Relaxed crystal structures

Y2Mn2Te5 (P63/mmc), relaxed in r2SCAN+rVV10:
{"group": "P6_3/mmc", "cell": {"a": 4.388, "c": 35.27}, "sites": [["Y", "4f", "1/3", "2/3", 0.6926], ["Mn", "4f", "1/3", "2/3", 0.0241], ["Te", "2c", "1/3", "2/3", 0.25], ["Te", "4e", 0, 0, 0.1487], ["Te", "4f", "1/3", "2/3", 0.5526]]}

Y2Mn2Te5 (C2/m), relaxed in r2SCAN+rVV10:
{"group": "C2/m", "cell": {"a": 14.405, "b": 4.39, "c": 10.824, "beta": 120.12}, "sites": [["Y", "4i", 0.4046, 0, 0.1008], ["Mn", "4i", 0.7964, 0, 0.437], ["Te", "2a", 0, 0, 0], ["Te", "4i", 0.8037, 0, 0.1902], ["Te", "4i", 0.5993, 0, 0.4087]]}

Y2Mn2Te5 (R-3m), relaxed in r2SCAN+rVV10:
{"group": "R-3m", "cell": {"a": 4.389, "c": 52.77}, "sites": [["Y", "6c", 0, 0, 0.7956], ["Mn", "6c", 0, 0, 0.3495], ["Te", "3b", 0, 0, 0.5], ["Te", "6c", 0, 0, 0.0994], ["Te", "6c", 0, 0, 0.7018]]}

Y2Mn2Te5 (C2/m), relaxed in r2SCAN+rVV10:
{"group": "C2/m", "cell": {"a": 27.17, "b": 4.338, "c": 10.424, "beta": 104.56}, "sites": [["Y", "4i", 0.5982, 0, 0.7941], ["Y", "4i", 0.1981, 0, 0.5977], ["Mn", "4i", 0.5426, 0, 0.2874], ["Mn", "4i", 0.1454, 0, 0.1005], ["Te", "4i", 0.9841, 0, 0.2973], ["Te", "4i", 0.5842, 0, 0.0778], ["Te", "4i", 0.181, 0, 0.8785], ["Te", "4i", 0.7793, 0, 0.6759], ["Te", "4i", 0.3827, 0, 0.4837]]}

Y2Mn2Te5 (C2/m), relaxed in r2SCAN+rVV10:
{"group": "C2/m", "cell": {"a": 13.949, "b": 4.277, "c": 10.554, "beta": 120.44}, "sites": [["Y", "4i", 0.2116, 0, 0.3073], ["Mn", "4i", 0.3992, 0, 0.0945], ["Te", "2a", 0, 0, 0], ["Te", "4i", 0.801, 0, 0.1838], ["Te", "4i", 0.5928, 0, 0.3837]]}

Y2Mn2Te5 (Immm), relaxed in r2SCAN+rVV10:
{"group": "Immm", "cell": {"a": 13.082, "b": 4.312, "c": 31.041}, "sites": [["Y", "4e", 0.3349, 0, 0], ["Y", "8m", 0.3332, 0, 0.4048], ["Mn", "4j", 0.5, 0, 0.2441], ["Mn", "8m", 0.1613, 0, 0.2538], ["Te", "4f", 0.1635, 0.5, 0], ["Te", "2c", 0.5, 0.5, 0], ["Te", "4i", 0, 0, 0.1085], ["Te", "8m", 0.3248, 0, 0.0998], ["Te", "4i", 0, 0, 0.3087], ["Te", "8m", 0.3376, 0, 0.2992]]}

Y2Te3 (Immm), no spin, relaxed in r2SCAN+rVV10:
{"group": "Immm", "cell": {"a": 13.225, "b": 4.322, "c": 6.113}, "sites": [["Y", "4e", 0.3363, 0, 0], ["Te", "4f", 0.1723, 0.5, 0], ["Te", "2c", 0.5, 0.5, 0]]}

Y2Mn2Te5 (Cm), relaxed in r2SCAN+rVV10:
{"group": "Cm", "cell": {"a": 7.56, "b": 13.144, "c": 35.918, "beta": 94.27}, "sites": [["Y", "2a", 0.4878, 0, 0.4635], ["Y", "2a", 0.8555, 0, 0.5613], ["Y", "4b", 0.8555, 0.3336, 0.5612], ["Y", "2a", 0.2228, 0, 0.6593], ["Y", "2a", 0.5901, 0, 0.7573], ["Y", "4b", 0.59, 0.3336, 0.7573], ["Y", "2a", 0.9579, 0, 0.8554], ["Y", "2a", 0.3249, 0, 0.9535], ["Y", "4b", 0.325, 0.3335, 0.9535], ["Mn", "2a", 0.0329, 0, 0.0772], ["Mn", "4b", 0.033, 0.3333, 0.077], ["Mn", "2a", 0.7304, 0, 0.1796], ["Mn", "4b", 0.7318, 0.3336, 0.1795], ["Mn", "2a", 0.428, 0, 0.2827], ["Mn", "4b", 0.4275, 0.3333, 0.2819], ["Mn", "2a", 0.1269, 0, 0.3845], ["Mn", "4b", 0.1267, 0.3341, 0.3846], ["Te", "2a", 0.0085, 0, 0.0019], ["Te", "4b", 0.0083, 0.3333, 0.0015], ["Te", "2a", 0.7085, 0, 0.1038], ["Te", "4b", 0.7092, 0.3333, 0.1038], ["Te", "2a", 0.407, 0, 0.2069], ["Te", "4b", 0.407, 0.3334, 0.2062], ["Te", "2a", 0.102, 0, 0.3089], ["Te", "4b", 0.1041, 0.3326, 0.309], ["Te", "2a", 0.803, 0, 0.4136], ["Te", "4b", 0.8054, 0.3344, 0.4132], ["Te", "2a", 0.1728, 0, 0.5115], ["Te", "4b", 0.1713, 0.3341, 0.512], ["Te", "2a", 0.538, 0, 0.6109], ["Te", "4b", 0.5398, 0.3341, 0.6104], ["Te", "2a", 0.9076, 0, 0.7076], ["Te", "4b", 0.9057, 0.3341, 0.7081], ["Te", "2a", 0.2726, 0, 0.807], ["Te", "4b", 0.2742, 0.3342, 0.8065], ["Te", "2a", 0.6422, 0, 0.904], ["Te", "4b", 0.6404, 0.3341, 0.904]]}

Y2Mn2Te5 (P-3), relaxed in r2SCAN+rVV10:
{"group": "P-3", "cell": {"a": 7.605, "c": 35.195}, "sites": [["Y", "2d", "1/3", "2/3", 0.0064], ["Y", "2d", "2/3", "1/3", 0.1028], ["Y", "2c", 0, 0, 0.0976], ["Y", "6g", 0.333, 0.0017, 0.2058], ["Mn", "6g", 0.6668, 0.0001, 0.3747], ["Mn", "6g", 0.3334, -0.0001, 0.4232], ["Te", "6g", 0.3436, 0.0194, 0.049], ["Te", "6g", 0.6712, -0.0008, 0.1494], ["Te", "2c", 0, 0, 0.2505], ["Te", "2d", "1/3", "2/3", 0.2493], ["Te", "2d", "2/3", "1/3", 0.2503], ["Te", "6g", 0.3334, -0.0002, 0.3463], ["Te", "6g", 0.6668, 0.0001, 0.4516]]}

Y2Mn2Te5 (P-4m2), relaxed in r2SCAN+rVV10:
{"group": "P-4m2", "cell": {"a": 8.779, "c": 31}, "sites": [["Y", "4k", 0.2501, 0.5, 0.95], ["Y", "4j", 0.2495, 0, 0.1494], ["Y", "4j", 0.2521, 0, 0.751], ["Y", "4k", 0.2526, 0.5, 0.3505], ["Mn", "1a", 0, 0, 0], ["Mn", "2g", 0, 0.5, 0.0993], ["Mn", "2f", 0.5, 0.5, 0.1996], ["Mn", "2g", 0, 0.5, 0.7037], ["Mn", "2e", 0, 0, 0.3958], ["Mn", "2g", 0, 0.5, 0.5997], ["Mn", "4i", 0.2476, 0.2476, 0.5], ["Mn", "1c", 0.5, 0.5, 0.5], ["Te", "4j", 0.2552, 0, 0.0504], ["Te", "4k", 0.2554, 0.5, 0.049], ["Te", "4j", 0.2458, 0, 0.8499], ["Te", "4k", 0.2446, 0.5, 0.851], ["Te", "4j", 0.2413, 0, 0.2481], ["Te", "4k", 0.2472, 0.5, 0.2512], ["Te", "4j", 0.2603, 0, 0.6517], ["Te", "4k", 0.2501, 0.5, 0.6515], ["Te", "4j", 0.2447, 0, 0.4484], ["Te", "4k", 0.2458, 0.5, 0.4503]]}

Y2MnTe4 (Fd-3m), relaxed in r2SCAN+rVV10:
{"group": "Fd-3m", "origin": 2, "cell": {"a": 12.388}, "sites": [["Mn", "8a", 0.125, 0.125, 0.125], ["Y", "16d", 0.5, 0.5, 0.5], ["Te", "32e", 0.2523, 0.2523, 0.2523]]}

Y2Mn2Te5 (C2/m), relaxed in r2SCAN+rVV10:
{"group": "C2/m", "cell": {"a": 15.569, "b": 4.26, "c": 16.211, "beta": 93.84}, "sites": [["Y", "4i", 0.2105, 0, 0.1006], ["Y", "4i", 0.4141, 0, 0.6971], ["Mn", "2a", 0, 0, 0], ["Mn", "2c", 0, 0, 0.5], ["Mn", "4i", 0.2018, 0, 0.596], ["Te", "4i", 0.0456, 0, 0.6729], ["Te", "4i", 0.1544, 0, 0.9146], ["Te", "4i", 0.2297, 0, 0.2904], ["Te", "4i", 0.3618, 0, 0.5117], ["Te", "4i", 0.4341, 0, 0.887]]}
